Relaxed structures from a DFT study of the Zr adatom on Si/Zr-terminated CrB-type ZrSi(001)

They can include metastable forms and reference structures, such as a clean host or a free molecule. Learned potentials proposed many of the starting structures, and made any amorphous part.

A slab (Si30Zr31), relaxed in r2SCAN with the first 30 atoms held:
61
Lattice="9.4224 4.9724 0 0 9.9448 0 0 0 24" pbc="T T F"
Zr 1.884 3.529 6.5
Zr 5.653 3.529 6.5
Si 0 5.748 6.5
Si 3.769 5.748 6.5
Si 7.538 5.748 6.5
Zr 0 8.502 6.5
Zr 3.769 8.502 6.5
Zr 7.538 8.502 6.5
Si 1.884 10.72 6.5
Si 5.653 10.72 6.5
Zr 0 1.443 8.38
Si 0 4.197 8.38
Si 3.769 4.197 8.38
Si 7.538 4.197 8.38
Zr 1.885 6.416 8.38
Zr 5.653 6.416 8.38
Si 1.885 9.17 8.38
Si 5.653 9.17 8.38
Zr 3.769 11.388 8.38
Zr 7.538 11.388 8.38
Zr 1.884 3.529 10.26
Zr 5.653 3.529 10.26
Si 0 5.748 10.26
Si 3.769 5.748 10.26
Si 7.538 5.748 10.26
Zr 0 8.502 10.26
Zr 3.769 8.502 10.26
Zr 7.538 8.502 10.26
Si 1.884 10.72 10.26
Si 5.653 10.72 10.26
Zr 0.004 1.437 12.139
Si 7.557 4.204 12.129
Si 1.868 9.143 12.145
Si 5.646 9.161 12.146
Zr 3.75 11.37 12.143
Si 3.768 4.205 12.15
Zr 1.897 6.395 12.174
Zr 5.652 6.402 12.164
Si 9.421 9.174 12.153
Zr 7.542 11.379 12.153
Zr 5.678 3.506 13.944
Zr 1.904 3.527 14.027
Si 7.588 5.731 14.03
Zr 3.747 8.477 14.047
Si 1.859 10.666 14.003
Si 5.599 10.711 14.014
Si 9.42 10.724 14.044
Zr 7.543 8.528 14.064
Zr 9.385 13.462 14.08
Si 3.804 5.647 14.169
Zr 5.74 6.585 15.739
Zr 7.472 11.422 15.778
Zr 0.073 1.457 15.864
Zr 1.875 6.286 15.873
Si 1.846 9.224 15.949
Zr 3.629 11.371 15.854
Si 7.37 4.334 16.029
Si 9.304 9.275 16.021
Si 5.623 9.375 15.969
Zr 4.39 4.211 16.541
Si 1.891 3.439 16.854

A slab (Si30Zr31), relaxed in r2SCAN with the first 30 atoms held:
61
Lattice="9.4224 4.9724 0 0 9.9448 0 0 0 24" pbc="T T F"
Zr 1.884 3.529 6.5
Zr 5.653 3.529 6.5
Si 0 5.748 6.5
Si 3.769 5.748 6.5
Si 7.538 5.748 6.5
Zr 0 8.502 6.5
Zr 3.769 8.502 6.5
Zr 7.538 8.502 6.5
Si 1.884 10.72 6.5
Si 5.653 10.72 6.5
Zr 0 1.443 8.38
Si 0 4.197 8.38
Si 3.769 4.197 8.38
Si 7.538 4.197 8.38
Zr 1.885 6.416 8.38
Zr 5.653 6.416 8.38
Si 1.885 9.17 8.38
Si 5.653 9.17 8.38
Zr 3.769 11.388 8.38
Zr 7.538 11.388 8.38
Zr 1.884 3.529 10.26
Zr 5.653 3.529 10.26
Si 0 5.748 10.26
Si 3.769 5.748 10.26
Si 7.538 5.748 10.26
Zr 0 8.502 10.26
Zr 3.769 8.502 10.26
Zr 7.538 8.502 10.26
Si 1.884 10.72 10.26
Si 5.653 10.72 10.26
Zr 0.005 1.424 12.147
Si 3.773 4.188 12.148
Zr 1.884 6.407 12.149
Si 1.884 9.15 12.141
Si 9.418 9.161 12.148
Zr 3.764 11.369 12.147
Si 7.542 4.196 12.151
Zr 5.657 6.397 12.16
Si 5.649 9.168 12.151
Zr 7.534 11.37 12.16
Zr 1.884 3.522 14.044
Si 0.003 5.732 14.026
Si 3.766 5.732 14.026
Si 7.581 5.753 14.046
Zr 0 8.492 14.047
Zr 3.769 8.492 14.047
Si 1.885 10.671 14.013
Si 5.61 10.725 14.046
Zr 5.668 3.538 14.055
Zr 7.524 8.511 14.055
Zr 1.884 6.311 15.818
Zr 5.664 6.403 15.766
Zr 7.527 11.376 15.766
Zr 0.088 1.443 15.866
Zr 3.681 11.388 15.866
Si 3.854 4.245 16.002
Si 7.539 4.327 15.988
Si 1.884 9.228 15.955
Si 9.337 9.217 16.002
Si 5.652 9.3 15.988
Zr 1.885 3.524 17.479

A slab (Si30Zr31), relaxed in r2SCAN with the first 30 atoms held:
61
Lattice="9.4224 4.9724 0 0 9.9448 0 0 0 24" pbc="T T F"
Zr 1.884 3.529 6.5
Zr 5.653 3.529 6.5
Si 0 5.748 6.5
Si 3.769 5.748 6.5
Si 7.538 5.748 6.5
Zr 0 8.502 6.5
Zr 3.769 8.502 6.5
Zr 7.538 8.502 6.5
Si 1.884 10.72 6.5
Si 5.653 10.72 6.5
Zr 0 1.443 8.38
Si 0 4.197 8.38
Si 3.769 4.197 8.38
Si 7.538 4.197 8.38
Zr 1.885 6.416 8.38
Zr 5.653 6.416 8.38
Si 1.885 9.17 8.38
Si 5.653 9.17 8.38
Zr 3.769 11.388 8.38
Zr 7.538 11.388 8.38
Zr 1.884 3.529 10.26
Zr 5.653 3.529 10.26
Si 0 5.748 10.26
Si 3.769 5.748 10.26
Si 7.538 5.748 10.26
Zr 0 8.502 10.26
Zr 3.769 8.502 10.26
Zr 7.538 8.502 10.26
Si 1.884 10.72 10.26
Si 5.653 10.72 10.26
Si 3.769 4.191 12.134
Si 1.862 9.159 12.143
Si 5.676 9.159 12.143
Zr 3.769 11.378 12.126
Si 0.011 4.201 12.158
Si 7.528 4.201 12.157
Zr 1.891 6.402 12.154
Zr 5.647 6.402 12.153
Zr 9.414 6.407 12.155
Zr 7.547 11.38 12.155
Zr 1.915 3.506 14.043
Zr 5.624 3.505 14.04
Zr 3.769 8.502 13.978
Si 1.879 10.705 13.991
Si 5.659 10.705 13.991
Si 3.769 5.613 14.086
Si 0.028 5.751 14.058
Si 7.509 5.751 14.058
Zr 7.563 8.523 14.106
Zr 9.397 13.495 14.106
Zr 0.012 1.44 15.797
Zr 1.973 6.522 15.799
Zr 5.565 6.523 15.798
Zr 3.768 11.256 15.771
Zr 7.525 11.385 15.797
Si 0.171 4.355 16.038
Si 7.364 4.355 16.039
Si 1.8 9.316 16.023
Si 5.738 9.317 16.023
Zr 3.778 4.197 16.431
Si 3.769 8.367 16.895

A slab (Si30Zr31), relaxed in r2SCAN with the first 30 atoms held:
61
Lattice="9.4224 4.9724 0 0 9.9448 0 0 0 24" pbc="T T F"
Zr 1.884 3.529 6.5
Zr 5.653 3.529 6.5
Si 0 5.748 6.5
Si 3.769 5.748 6.5
Si 7.538 5.748 6.5
Zr 0 8.502 6.5
Zr 3.769 8.502 6.5
Zr 7.538 8.502 6.5
Si 1.884 10.72 6.5
Si 5.653 10.72 6.5
Zr 0 1.443 8.38
Si 0 4.197 8.38
Si 3.769 4.197 8.38
Si 7.538 4.197 8.38
Zr 1.885 6.416 8.38
Zr 5.653 6.416 8.38
Si 1.885 9.17 8.38
Si 5.653 9.17 8.38
Zr 3.769 11.388 8.38
Zr 7.538 11.388 8.38
Zr 1.884 3.529 10.26
Zr 5.653 3.529 10.26
Si 0 5.748 10.26
Si 3.769 5.748 10.26
Si 7.538 5.748 10.26
Zr 0 8.502 10.26
Zr 3.769 8.502 10.26
Zr 7.538 8.502 10.26
Si 1.884 10.72 10.26
Si 5.653 10.72 10.26
Si 3.777 4.188 12.146
Si 7.554 4.171 12.145
Zr 5.673 6.397 12.143
Zr 9.419 6.409 12.139
Si 1.865 9.176 12.129
Si 0.002 4.202 12.153
Zr 1.881 6.406 12.153
Si 5.655 9.177 12.15
Zr 3.77 11.374 12.164
Zr 7.525 11.367 12.174
Zr 3.744 8.478 13.944
Zr 5.676 3.504 14.047
Si 3.824 5.739 14.014
Si 7.563 5.694 14.003
Si 0.002 5.751 14.044
Zr 7.519 8.5 14.027
Si 1.835 10.704 14.03
Zr 1.879 3.555 14.064
Zr 0.038 8.49 14.08
Si 5.619 10.619 14.169
Zr 3.683 11.557 15.74
Zr 1.951 6.449 15.778
Si 7.576 4.251 15.949
Zr 5.793 6.398 15.855
Zr 9.349 6.429 15.864
Zr 7.548 11.258 15.873
Si 0.118 4.303 16.021
Si 3.799 4.402 15.969
Si 2.052 9.306 16.029
Zr 5.032 9.184 16.542
Si 7.531 8.411 16.855
